Relaxed structures from a DFT study of a free-standing 1.12 nm thick (110) film of Mo (Im-3m); 5 atomic layers, with 7.1 H atoms/nm² adsorbed in an ordered layer on the top face

They can include metastable forms, forms that only their symmetry keeps from distorting, and reference structures, such as a clean host or a free molecule. Many lattices were held, and may come from another functional.

A film (1 H and 10 Mo atoms), relaxed in PBEsol:
11
Lattice="1.821 2.5753 0 -3.642 2.5753 0 0 0 23.9" pbc="T T F"
Mo -3.508 2.494 7.68
Mo -0.776 2.494 7.685
Mo -1.689 1.205 9.769
Mo -2.601 3.782 9.775
Mo -3.513 2.492 11.979
Mo -0.78 2.491 11.98
Mo -1.702 1.208 14.175
Mo -2.606 3.779 14.202
Mo -3.519 2.489 16.293
Mo -0.819 2.508 16.342
H 0.625 3.414 17.382

A film (1 H and 10 Mo atoms), relaxed in r2SCAN:
11
Lattice="1.821 2.5753 0 -3.642 2.5753 0 0 0 23.9" pbc="T T F"
Mo -0.877 2.53 7.546
Mo -1.79 5.106 7.558
Mo -2.699 3.818 9.671
Mo 0.032 3.818 9.676
Mo -0.877 2.529 11.917
Mo -1.789 5.106 11.922
Mo -2.69 3.811 14.151
Mo 0.037 3.815 14.171
Mo -0.878 2.531 16.3
Mo -1.745 5.075 16.34
H 0.438 1.6 17.394
